Relaxed point defects in Pr2Ti3O8Cl2 (Pbcn)

Each is one defect in a periodic cell, named by the atoms that it adds and removes. Nearby atoms may have rearranged, and its site needn't be the most stable one. Unless it was free, the lattice is the bulk crystal's, which may come from another functional.

O in place of one Ti atom (Cl16O65Pr16Ti23, charge -1, atomic moments summing to 0.9 μB), loosely relaxed in r2SCAN:
120
Lattice="0 0 -10.1011 0 -11.6819 0 -14.8317 0 0" pbc="T T T"
Pr -12.42 -10.033 -9.999
Cl -8.482 -7.052 -10.042
Pr -9.84 -4.236 -10.044
Cl -13.705 -1.145 -10.011
O -1.223 -6.475 -9.856
O -6.28 -0.524 -9.782
O -6.212 -9.57 -9.719
O -0.904 -3.591 -9.585
Ti -12.462 -6.687 -9.512
Ti -9.826 -0.898 -9.476
O -3.901 -11.318 -9.23
O -3.454 -5.413 -9.169
O -11.521 -8.143 -8.92
O -14.819 -4.281 -8.852
O -10.705 -2.332 -8.861
Ti -7.416 -10.637 -8.841
O -3.309 -8.143 -8.761
O -4.127 -2.331 -8.82
O -10.931 -11.32 -8.45
O -11.379 -5.411 -8.514
Ti -2.369 -6.685 -8.17
Ti -5.006 -0.898 -8.204
O -13.947 -3.587 -8.069
O -8.621 -9.57 -7.963
O -8.552 -0.525 -7.899
O -13.607 -6.476 -7.826
Pr -2.412 -10.031 -7.678
Cl -1.128 -1.132 -7.672
Cl -6.351 -7.051 -7.641
Pr -4.99 -4.235 -7.637
Cl -13.699 -10.442 -7.5
Pr -9.814 -7.448 -7.523
Cl -8.573 -4.621 -7.509
Pr -12.424 -1.523 -7.483
O -6.287 -11.157 -7.257
O -1.166 -8.022 -7.26
O -6.219 -2.113 -7.201
O -1.22 -5.487 -7.039
Ti -12.471 -5.069 -6.953
Ti -9.825 -10.774 -6.938
O -3.603 -6.2 -6.677
O -3.91 -0.37 -6.696
Ti -14.814 -6.904 -6.419
O -11.735 -3.5 -6.413
O -10.696 -9.33 -6.346
O -4.158 -9.337 -6.286
O -3.253 -3.507 -6.284
Ti -7.426 -1.06 -6.315
O -11.325 -6.184 -5.986
O -10.944 -0.351 -5.932
Ti -5.005 -10.79 -5.687
Ti -2.426 -5.002 -5.641
O -8.558 -11.162 -5.374
O -13.629 -7.985 -5.401
O -13.728 -5.343 -5.396
O -8.645 -2.111 -5.447
Pr -2.362 -1.644 -5.16
Cl -1.113 -10.468 -5.139
Pr -5.036 -7.426 -5.129
Cl -6.289 -4.591 -5.094
Cl -8.536 -7.04 -4.996
Pr -9.911 -4.231 -4.994
Cl -13.736 -1.212 -4.988
Pr -12.454 -10.063 -4.941
O -6.224 -9.579 -4.671
O -6.281 -0.54 -4.73
O -1.153 -6.404 -4.649
O -1.22 -3.751 -4.632
Ti -12.479 -6.797 -4.401
Ti -9.838 -0.89 -4.411
O -3.899 -11.322 -4.176
O -3.551 -5.529 -4.124
Ti -7.416 -10.64 -3.79
O -11.54 -8.214 -3.807
O -3.292 -8.211 -3.774
Ti 0.001 -4.83 -3.79
O -10.73 -2.339 -3.839
O -4.1 -2.337 -3.741
O -11.279 -5.531 -3.458
O -10.933 -11.323 -3.403
Ti -2.353 -6.795 -3.181
Ti -4.993 -0.89 -3.168
O -8.609 -9.58 -2.909
O -13.678 -6.406 -2.932
O -13.61 -3.751 -2.948
O -8.55 -0.541 -2.85
Pr -2.38 -10.061 -2.641
Cl -6.297 -7.039 -2.584
Pr -4.918 -4.229 -2.587
Cl -1.095 -1.21 -2.589
Pr -9.795 -7.428 -2.453
Cl -8.545 -4.591 -2.485
Cl -13.714 -10.472 -2.435
Pr -12.467 -1.646 -2.422
O -6.274 -11.162 -2.205
O -1.202 -7.985 -2.181
O -1.102 -5.343 -2.184
O -6.186 -2.111 -2.132
Ti -9.827 -10.79 -1.892
Ti -12.403 -5.004 -1.941
O -3.506 -6.183 -1.595
O -3.887 -0.35 -1.647
O -10.675 -9.337 -1.293
O -11.577 -3.509 -1.297
Ti -7.405 -1.06 -1.265
O -4.136 -9.33 -1.234
Ti -0.018 -6.906 -1.162
O -3.094 -3.499 -1.166
O -11.227 -6.202 -0.904
O -10.924 -0.369 -0.882
Ti -5.007 -10.774 -0.641
Ti -2.36 -5.069 -0.627
O -13.609 -5.491 -0.545
O -8.613 -2.113 -0.379
O -8.546 -11.157 -0.323
O -13.665 -8.024 -0.32
Cl -1.127 -10.442 -0.084
Pr -5.016 -7.447 -0.056
Cl -6.262 -4.62 -0.072
Pr -2.409 -1.522 -0.093

O in place of one Ti atom (Cl16O65Pr16Ti23, charge -3, atomic moments summing to 0.8 μB), loosely relaxed in r2SCAN:
120
Lattice="0 0 -10.1011 0 -11.6819 0 -14.8317 0 0" pbc="T T T"
Pr -12.426 -10.029 -9.969
Cl -8.516 -7.064 -10.016
Pr -9.862 -4.263 -10.001
Cl -13.675 -1.134 -10.002
O -1.238 -6.468 -9.889
O -6.281 -0.53 -9.773
O -6.209 -9.569 -9.705
Ti -9.826 -0.897 -9.455
Ti -12.507 -6.66 -9.426
O -3.91 -11.326 -9.225
O -3.544 -5.527 -9.207
O -1.516 -3.753 -9.238
O -11.549 -8.148 -8.896
Ti -7.425 -10.625 -8.819
O -3.272 -8.182 -8.777
O -10.676 -2.337 -8.847
O -4.156 -2.339 -8.824
O -10.901 -11.295 -8.45
O -11.362 -5.433 -8.481
Ti -2.332 -6.689 -8.23
Ti -5.021 -0.904 -8.192
O -8.611 -9.566 -7.932
O -8.542 -0.527 -7.88
O -13.585 -6.507 -7.792
O -13.561 -3.604 -7.815
Pr -2.387 -10.035 -7.684
Pr -4.977 -4.273 -7.667
Cl -1.144 -1.136 -7.673
Cl -6.316 -7.066 -7.646
Cl -13.692 -10.463 -7.469
Pr -9.893 -7.409 -7.473
Cl -8.535 -4.633 -7.501
Pr -12.44 -1.653 -7.435
O -1.15 -8.026 -7.257
O -6.281 -11.157 -7.246
O -6.218 -2.121 -7.183
O -1.203 -5.486 -7.091
Ti -12.596 -4.808 -7.012
Ti -9.836 -10.783 -6.926
O -3.581 -6.214 -6.692
O -3.912 -0.386 -6.69
Ti -14.791 -6.904 -6.414
O -4.144 -9.353 -6.288
O -10.706 -9.342 -6.328
O -11.515 -3.484 -6.276
O -3.252 -3.525 -6.313
Ti -7.425 -1.06 -6.298
O -11.277 -6.223 -5.913
O -10.92 -0.359 -5.902
Ti -5 -10.797 -5.677
Ti -2.396 -5.027 -5.678
O -8.54 -11.16 -5.356
O -13.63 -7.982 -5.377
O -13.71 -5.328 -5.371
O -8.618 -2.117 -5.417
Pr -2.366 -1.689 -5.182
Cl -1.114 -10.484 -5.127
Pr -5.017 -7.429 -5.15
Cl -6.297 -4.609 -5.098
Cl -8.489 -7.091 -4.971
Pr -9.863 -4.293 -4.957
Pr -12.452 -10.045 -4.921
Cl -13.73 -1.203 -4.931
O -6.209 -9.584 -4.661
O -1.161 -6.402 -4.679
O -6.274 -0.543 -4.718
O -1.218 -3.756 -4.648
Ti -12.393 -6.758 -4.489
Ti -9.835 -0.909 -4.397
O -3.894 -11.328 -4.173
O -3.561 -5.541 -4.158
Ti -7.419 -10.636 -3.779
O -11.524 -8.211 -3.801
O -3.305 -8.217 -3.772
Ti -14.814 -4.84 -3.796
O -10.685 -2.347 -3.769
O -4.121 -2.346 -3.769
O -10.927 -11.322 -3.386
O -11.271 -5.533 -3.407
Ti -2.368 -6.773 -3.167
Ti -5.002 -0.906 -3.169
O -8.606 -9.576 -2.891
O -13.68 -6.381 -2.902
O -13.63 -3.742 -2.92
O -8.541 -0.533 -2.834
Pr -2.384 -10.048 -2.64
Cl -6.282 -7.057 -2.575
Pr -4.931 -4.263 -2.597
Cl -1.128 -1.209 -2.612
Cl -13.713 -10.485 -2.429
Pr -9.828 -7.429 -2.413
Cl -8.519 -4.624 -2.44
Pr -12.454 -1.676 -2.379
O -6.274 -11.154 -2.196
O -1.199 -7.996 -2.198
O -1.139 -5.37 -2.244
O -6.192 -2.114 -2.132
Ti -9.828 -10.796 -1.882
Ti -12.431 -5.027 -1.902
O -3.906 -0.35 -1.652
O -3.5 -6.174 -1.626
O -10.682 -9.349 -1.275
O -11.58 -3.523 -1.268
O -4.134 -9.334 -1.232
Ti -14.822 -6.904 -1.208
O -3.225 -3.491 -1.207
Ti -7.407 -1.059 -1.248
O -11.252 -6.2 -0.878
O -10.911 -0.381 -0.873
Ti -5.021 -10.764 -0.631
Ti -2.317 -4.988 -0.625
O -13.635 -5.478 -0.485
O -8.607 -2.116 -0.371
O -8.539 -11.154 -0.306
O -13.681 -8.023 -0.33
O -0.772 -3.619 -0.23
Cl -1.144 -10.46 -0.093
Pr -4.956 -7.417 -0.062
Cl -6.286 -4.619 -0.075
Pr -2.473 -1.521 -0.125

Cl in place of one O atom (Cl17O63Pr16Ti24, charge +1), loosely relaxed in r2SCAN:
120
Lattice="0 0 -10.1011 0 -11.6819 0 -14.8317 0 0" pbc="T T T"
Cl -13.744 -1.284 -10.053
Cl -8.582 -7.053 -9.979
Pr -9.795 -4.203 -10.005
O -1.132 -6.352 -9.789
O -6.28 -0.517 -9.788
O -6.207 -9.568 -9.738
O -1.23 -3.718 -9.728
Ti -12.533 -6.496 -9.577
Ti -9.843 -0.877 -9.447
O -3.882 -11.328 -9.246
O -3.53 -5.492 -9.24
Ti -7.393 -10.64 -8.856
O -3.274 -8.196 -8.837
Ti -0.062 -4.736 -8.76
O -10.693 -2.338 -8.849
O -4.147 -2.349 -8.843
O -11.367 -5.406 -8.503
O -10.941 -11.309 -8.45
Cl -11.686 -8.358 -8.433
Ti -2.421 -6.747 -8.231
Ti -4.995 -0.895 -8.221
O -8.578 -9.568 -7.947
O -13.738 -6.294 -7.915
O -13.656 -3.694 -7.92
O -8.55 -0.523 -7.892
Pr -2.39 -10.086 -7.694
Pr -5.027 -4.223 -7.696
Cl -1.139 -1.232 -7.686
Cl -6.334 -7.093 -7.641
Cl -13.757 -10.577 -7.516
Cl -8.515 -4.615 -7.486
Pr -12.441 -1.607 -7.465
O -6.272 -11.162 -7.266
Pr -9.425 -7.429 -7.279
O -1.165 -5.296 -7.252
O -1.197 -7.945 -7.217
O -6.203 -2.112 -7.204
Ti -9.791 -10.799 -6.922
Ti -12.402 -4.936 -6.936
O -3.532 -6.207 -6.714
O -3.893 -0.356 -6.714
O -4.139 -9.336 -6.308
Ti -0.001 -6.891 -6.325
O -11.55 -3.49 -6.319
O -3.289 -3.496 -6.303
Ti -7.404 -1.059 -6.309
O -10.492 -9.331 -6.171
O -11.265 -6.193 -5.948
O -10.929 -0.345 -5.924
Ti -5 -10.784 -5.697
Ti -2.441 -4.944 -5.688
O -13.594 -7.952 -5.486
O -8.529 -11.181 -5.362
O -13.684 -5.324 -5.38
O -8.615 -2.111 -5.426
Cl -1.125 -10.471 -5.165
Pr -2.392 -1.604 -5.17
Pr -5.011 -7.453 -5.145
Cl -6.287 -4.62 -5.145
Pr -12.39 -10.071 -4.983
Cl -13.733 -1.212 -4.989
Pr -9.787 -4.205 -4.932
Cl -8.443 -6.988 -4.82
O -6.222 -9.567 -4.676
O -1.129 -6.366 -4.743
O -1.213 -3.735 -4.683
O -6.274 -0.523 -4.731
Ti -12.404 -6.738 -4.458
Ti -9.815 -0.883 -4.404
O -3.895 -11.326 -4.19
O -3.524 -5.494 -4.177
Ti -7.412 -10.621 -3.769
O -11.567 -8.179 -3.799
O -3.264 -8.196 -3.784
Ti -0.012 -4.798 -3.815
O -4.144 -2.351 -3.785
O -10.686 -2.337 -3.808
O -10.946 -11.321 -3.396
O -11.298 -5.473 -3.423
Ti -2.418 -6.744 -3.169
Ti -5.006 -0.905 -3.181
O -8.646 -9.572 -2.882
O -13.687 -6.356 -2.865
O -13.624 -3.722 -2.937
O -8.563 -0.521 -2.839
Pr -2.388 -10.097 -2.653
Cl -13.786 -10.463 -2.554
Cl -6.278 -7.057 -2.585
Pr -5.045 -4.232 -2.629
Cl -1.114 -1.221 -2.627
Pr -12.446 -1.608 -2.467
Pr -9.848 -7.477 -2.381
Cl -8.524 -4.636 -2.428
O -6.283 -11.155 -2.212
O -1.194 -7.974 -2.16
O -1.124 -5.332 -2.216
O -6.215 -2.112 -2.149
Ti -12.404 -4.903 -1.982
Ti -9.851 -10.785 -1.87
O -3.504 -6.221 -1.656
O -3.895 -0.359 -1.669
O -4.125 -9.342 -1.259
Ti -0.018 -6.902 -1.301
O -11.541 -3.486 -1.317
O -3.284 -3.51 -1.267
Ti -7.423 -1.056 -1.264
O -10.772 -9.367 -1.243
O -11.333 -6.186 -0.887
O -10.975 -0.371 -0.876
Ti -4.99 -10.79 -0.654
Ti -2.419 -4.954 -0.643
O -13.582 -7.903 -0.402
O -8.624 -2.104 -0.373
O -8.57 -11.157 -0.319
O -13.694 -5.268 -0.327
Cl -1.064 -10.459 -0.096
Pr -5.018 -7.459 -0.116
Cl -6.323 -4.658 -0.076
Pr -2.403 -1.614 -0.132
Pr -12.606 -10.268 -0.038

Cl in place of one Pr atom (Cl17O64Pr15Ti24, charge +2), loosely relaxed in r2SCAN:
120
Lattice="0 0 -10.1011 0 -11.6819 0 -14.8317 0 0" pbc="T T T"
Cl -13.883 -1.504 -10.067
Cl -8.568 -7.046 -10.012
Pr -9.877 -4.254 -9.958
O -1.134 -6.363 -9.79
O -6.264 -0.546 -9.773
Cl -11.573 -9.717 -9.685
O -6.202 -9.576 -9.738
O -1.254 -3.751 -9.69
Ti -12.605 -6.62 -9.591
Ti -9.695 -0.979 -9.528
O -3.9 -11.318 -9.217
O -3.539 -5.508 -9.247
Ti -7.416 -10.599 -8.851
O -11.466 -8.417 -8.933
O -10.827 -10.713 -8.833
O -3.281 -8.203 -8.842
Ti -0.083 -4.794 -8.787
O -4.125 -2.343 -8.823
O -10.741 -2.233 -8.821
O -11.287 -5.652 -8.433
Ti -2.434 -6.757 -8.234
Ti -4.969 -0.9 -8.215
O -8.539 -9.478 -7.901
O -13.698 -6.414 -7.913
O -13.651 -3.802 -7.914
O -8.652 -0.416 -7.889
Pr -2.346 -10.081 -7.713
Cl -6.348 -7.048 -7.665
Pr -5.023 -4.247 -7.702
Cl -13.587 -10.558 -7.595
Cl -1.096 -1.236 -7.64
Cl -8.532 -4.572 -7.479
Pr -12.64 -1.685 -7.54
Pr -9.698 -7.343 -7.396
O -6.309 -11.169 -7.252
O -1.214 -7.959 -7.203
O -1.144 -5.335 -7.248
O -6.247 -2.11 -7.209
Ti -12.406 -5.019 -6.921
Ti -9.658 -10.615 -6.764
O -3.534 -6.209 -6.722
O -3.907 -0.365 -6.694
O -11.56 -3.538 -6.386
O -4.157 -9.343 -6.32
O -10.655 -9.224 -6.287
Ti -0.016 -6.917 -6.311
O -3.284 -3.509 -6.31
Ti -7.376 -1.028 -6.322
O -10.908 -0.278 -6.096
O -11.282 -6.222 -5.884
Ti -4.994 -10.78 -5.696
Ti -2.437 -4.956 -5.692
O -13.618 -7.96 -5.424
O -13.688 -5.344 -5.377
O -8.654 -2.044 -5.442
O -8.567 -11.049 -5.306
Cl -1.087 -10.48 -5.184
Pr -5.023 -7.435 -5.164
Pr -2.378 -1.624 -5.169
Cl -6.312 -4.604 -5.143
Pr -12.544 -10.086 -4.983
Cl -13.709 -1.245 -4.977
Cl -8.48 -7.023 -4.93
Pr -9.828 -4.196 -4.941
O -1.138 -6.378 -4.739
O -1.207 -3.75 -4.69
O -6.329 -0.491 -4.72
O -6.225 -9.55 -4.631
Ti -9.927 -0.907 -4.541
Ti -12.425 -6.783 -4.388
O -3.905 -11.319 -4.185
O -3.535 -5.498 -4.193
O -10.797 -2.301 -3.882
O -3.275 -8.203 -3.797
Ti -0.004 -4.803 -3.812
O -4.155 -2.343 -3.798
Ti -7.392 -10.574 -3.717
O -11.547 -8.197 -3.723
O -10.949 -11.303 -3.433
O -11.293 -5.479 -3.407
Ti -2.431 -6.759 -3.185
Ti -4.977 -0.893 -3.18
O -13.69 -6.365 -2.855
O -13.628 -3.734 -2.921
O -8.708 -9.594 -2.788
O -8.593 -0.546 -2.835
Cl -1.124 -1.236 -2.662
Pr -2.322 -10.099 -2.642
Cl -6.326 -7.055 -2.605
Pr -5.021 -4.248 -2.641
Cl -13.707 -10.472 -2.457
Pr -9.79 -7.374 -2.432
Cl -8.576 -4.624 -2.407
Pr -12.551 -1.543 -2.369
O -6.305 -11.173 -2.184
O -1.215 -7.975 -2.171
O -1.128 -5.337 -2.21
O -6.21 -2.122 -2.15
Ti -9.791 -11.039 -1.99
Ti -12.403 -4.904 -1.959
O -3.529 -6.213 -1.672
O -3.906 -0.377 -1.658
O -4.118 -9.344 -1.271
Ti -0.038 -6.907 -1.309
O -11.542 -3.493 -1.292
O -3.264 -3.505 -1.275
Ti -7.309 -1.053 -1.212
O -11.339 -6.214 -0.885
O -10.8 -0.547 -0.943
O -10.723 -9.461 -0.82
Ti -2.43 -4.962 -0.656
Ti -4.949 -10.774 -0.633
O -13.62 -7.872 -0.384
O -8.509 -11.178 -0.321
O -13.672 -5.285 -0.297
O -8.562 -2.155 -0.3
Cl -1.145 -10.544 -0.109
Pr -5.024 -7.445 -0.124
Cl -6.31 -4.643 -0.095
Pr -2.33 -1.611 -0.124

Cl in place of one Pr atom (Cl17O64Pr15Ti24, charge -2), loosely relaxed in r2SCAN:
120
Lattice="0 0 -10.1011 0 -11.6819 0 -14.8317 0 0" pbc="T T T"
Cl -8.502 -7 -10.012
Pr -9.838 -4.259 -9.979
O -1.187 -6.323 -9.774
O -6.228 -0.539 -9.764
O -6.2 -9.576 -9.718
O -1.269 -3.723 -9.687
Ti -12.469 -6.848 -9.417
Ti -9.795 -0.944 -9.411
O -3.888 -11.311 -9.215
O -3.558 -5.481 -9.231
Ti -14.826 -4.765 -8.864
Ti -7.394 -10.648 -8.817
O -3.274 -8.176 -8.836
O -10.686 -2.397 -8.838
O -4.109 -2.341 -8.813
O -11.547 -8.118 -8.72
O -11.358 -5.427 -8.46
O -10.832 -11.431 -8.417
Ti -2.419 -6.717 -8.215
Ti -4.967 -0.892 -8.194
O -8.587 -9.584 -7.94
O -13.732 -6.338 -7.881
O -13.672 -3.703 -7.929
O -8.472 -0.55 -7.844
Pr -2.358 -10.062 -7.707
Cl -6.306 -7.059 -7.659
Pr -5.024 -4.228 -7.684
Cl -1.103 -1.201 -7.657
Cl -13.598 -10.496 -7.551
Pr -12.475 -1.518 -7.566
Pr -9.804 -7.471 -7.458
Cl -8.527 -4.63 -7.481
O -6.244 -11.16 -7.233
O -1.221 -7.941 -7.195
O -1.165 -5.317 -7.246
O -6.173 -2.114 -7.165
Ti -12.419 -4.903 -6.971
Ti -9.817 -10.815 -6.944
O -3.545 -6.19 -6.708
O -3.871 -0.346 -6.69
O -10.651 -9.364 -6.292
O -4.138 -9.323 -6.305
Ti -0.005 -6.881 -6.317
O -11.57 -3.458 -6.337
O -3.285 -3.49 -6.306
Ti -7.391 -1.064 -6.276
O -11.321 -6.175 -5.924
O -10.929 -0.379 -5.906
Ti -4.993 -10.768 -5.675
Ti -2.414 -4.939 -5.694
O -13.635 -7.946 -5.431
O -13.709 -5.318 -5.358
O -8.603 -2.128 -5.391
O -8.54 -11.183 -5.336
Cl -1.139 -10.485 -5.175
Pr -5.028 -7.443 -5.159
Pr -2.39 -1.602 -5.175
Cl -6.306 -4.636 -5.134
Pr -12.488 -10.081 -5.012
Cl -13.703 -1.228 -4.995
Cl -8.535 -7.042 -4.944
Pr -9.856 -4.228 -4.948
O -6.221 -9.566 -4.66
O -1.157 -6.362 -4.729
O -1.211 -3.725 -4.69
O -6.264 -0.516 -4.706
Ti -12.415 -6.732 -4.417
Ti -9.846 -0.909 -4.419
O -3.889 -11.307 -4.168
O -3.541 -5.473 -4.188
Ti -7.436 -10.617 -3.753
O -11.534 -8.182 -3.816
O -3.29 -8.179 -3.786
Ti -14.825 -4.78 -3.793
O -10.706 -2.35 -3.79
O -4.141 -2.336 -3.789
O -10.962 -11.341 -3.388
O -11.314 -5.494 -3.389
Ti -2.425 -6.728 -3.167
Ti -5 -0.887 -3.157
O -8.686 -9.592 -2.905
O -13.626 -3.722 -2.916
O -13.716 -6.356 -2.848
O -8.576 -0.511 -2.787
Cl -13.954 -10.447 -2.601
Pr -2.345 -10.062 -2.645
Cl -6.318 -7.07 -2.6
Pr -5.024 -4.221 -2.645
Cl -1.151 -1.252 -2.638
Pr -9.802 -7.419 -2.418
Cl -8.545 -4.643 -2.447
Pr -12.465 -1.588 -2.384
O -6.27 -11.149 -2.194
O -1.176 -5.28 -2.215
O -6.196 -2.109 -2.153
O -1.263 -7.925 -2.142
Ti -9.859 -10.93 -1.859
Ti -12.439 -4.965 -1.856
O -3.554 -6.178 -1.66
O -3.887 -0.357 -1.646
O -4.125 -9.332 -1.257
Ti -0.038 -6.85 -1.253
O -11.552 -3.522 -1.286
O -3.297 -3.472 -1.254
Ti -7.391 -1.087 -1.184
Cl -11.876 -9.616 -1.139
O -11.356 -6.255 -0.877
O -10.726 -0.639 -0.948
O -10.233 -9.312 -0.811
Ti -4.986 -10.781 -0.642
Ti -2.438 -4.924 -0.639
O -8.489 -11.235 -0.276
O -13.784 -7.844 -0.293
O -13.744 -5.232 -0.332
O -8.492 -2.202 -0.293
Cl -1.144 -10.536 -0.109
Pr -5.02 -7.447 -0.11
Cl -6.287 -4.629 -0.092
Pr -2.353 -1.594 -0.104
Cl -13.835 -1.414 -0.005

Cl in place of one Pr atom (Cl17O64Pr15Ti24, charge -4), loosely relaxed in r2SCAN:
120
Lattice="0 0 -10.1011 0 -11.6819 0 -14.8317 0 0" pbc="T T T"
Cl -13.091 -11.633 -10.052
Cl -8.511 -7.006 -10.007
Pr -9.853 -4.201 -9.978
O -1.168 -6.333 -9.787
O -6.212 -0.52 -9.765
O -6.144 -9.567 -9.703
Ti -12.441 -6.821 -9.456
O -1.604 -3.862 -9.423
Ti -9.776 -0.886 -9.445
O -3.634 -5.591 -9.261
O -3.861 -11.33 -9.219
Ti -14.826 -4.661 -8.941
O -10.717 -2.321 -8.87
Ti -7.363 -10.622 -8.802
O -3.249 -8.196 -8.835
O -4.136 -2.349 -8.843
O -11.504 -8.058 -8.717
O -11.368 -5.352 -8.484
O -10.741 -11.367 -8.371
Ti -2.411 -6.716 -8.224
Ti -4.976 -0.895 -8.206
O -8.519 -9.539 -7.909
O -13.74 -6.279 -7.93
O -13.713 -3.653 -7.879
O -8.421 -0.522 -7.831
Pr -2.343 -10.066 -7.731
Cl -6.313 -7.052 -7.654
Pr -4.997 -4.233 -7.702
Cl -1.012 -1.161 -7.692
Pr -12.482 -1.359 -7.61
Cl -8.535 -4.586 -7.475
Cl -13.635 -10.35 -7.354
Pr -9.785 -7.433 -7.441
O -6.201 -11.15 -7.23
O -1.202 -7.937 -7.208
O -1.159 -5.331 -7.219
O -6.161 -2.114 -7.162
Ti -12.423 -4.823 -7
Ti -9.763 -10.775 -6.901
O -3.54 -6.19 -6.717
O -3.84 -0.357 -6.709
Ti -14.82 -6.837 -6.368
O -11.569 -3.386 -6.37
O -10.571 -9.302 -6.257
O -4.111 -9.329 -6.323
O -3.263 -3.487 -6.34
Ti -7.394 -1.063 -6.267
O -11.312 -6.105 -5.937
O -10.902 -0.32 -5.88
Ti -4.966 -10.774 -5.682
Ti -2.392 -4.934 -5.704
O -13.612 -7.876 -5.45
O -13.715 -5.266 -5.38
O -8.607 -2.099 -5.374
O -8.491 -11.156 -5.323
Cl -1.191 -10.496 -5.214
Pr -4.996 -7.451 -5.171
Cl -6.282 -4.625 -5.155
Pr -2.374 -1.599 -5.206
Cl -13.647 -1.199 -4.951
Pr -12.409 -10.041 -4.923
Cl -8.537 -6.975 -4.915
Pr -9.905 -4.144 -4.938
O -6.167 -9.569 -4.668
O -1.15 -6.348 -4.73
O -1.224 -3.709 -4.691
O -6.222 -0.527 -4.715
Ti -12.421 -6.675 -4.459
Ti -9.852 -0.844 -4.338
O -3.865 -11.312 -4.171
O -3.541 -5.47 -4.2
O -3.258 -8.172 -3.813
O -11.54 -8.103 -3.826
Ti -14.815 -4.758 -3.796
O -4.122 -2.339 -3.811
Ti -7.394 -10.631 -3.748
O -10.727 -2.273 -3.737
O -11.323 -5.42 -3.401
O -10.928 -11.257 -3.34
Ti -2.402 -6.714 -3.183
Ti -4.969 -0.889 -3.163
O -13.605 -3.702 -2.976
O -8.557 -9.546 -2.887
O -13.716 -6.318 -2.87
O -8.474 -0.52 -2.832
Cl -14.007 -10.205 -2.682
Pr -2.298 -10.043 -2.653
Pr -5.012 -4.217 -2.662
Cl -1.173 -1.139 -2.704
Cl -6.307 -7.045 -2.619
Pr -9.856 -7.454 -2.378
Cl -8.532 -4.57 -2.449
O -6.221 -11.144 -2.19
O -1.182 -5.257 -2.206
Pr -12.492 -1.447 -2.208
O -1.27 -7.899 -2.134
O -6.167 -2.106 -2.142
Ti -12.427 -4.91 -1.895
Ti -9.814 -10.735 -1.797
O -3.572 -6.199 -1.682
O -3.871 -0.382 -1.644
O -4.101 -9.34 -1.269
Ti -14.823 -6.856 -1.262
O -11.572 -3.467 -1.268
O -3.269 -3.498 -1.305
O -10.591 -9.299 -1.247
Ti -7.391 -1.059 -1.231
O -10.579 -0.628 -0.99
O -11.333 -6.173 -0.885
Ti -4.952 -10.791 -0.639
Ti -2.462 -4.975 -0.64
O -13.689 -7.86 -0.368
O -13.747 -5.281 -0.359
Cl -14.448 -2.531 -0.361
O -8.456 -11.139 -0.261
O -8.444 -2.159 -0.26
Cl -1.181 -10.545 -0.123
Pr -5 -7.465 -0.115
Cl -6.296 -4.623 -0.108
Pr -2.356 -1.641 -0.126
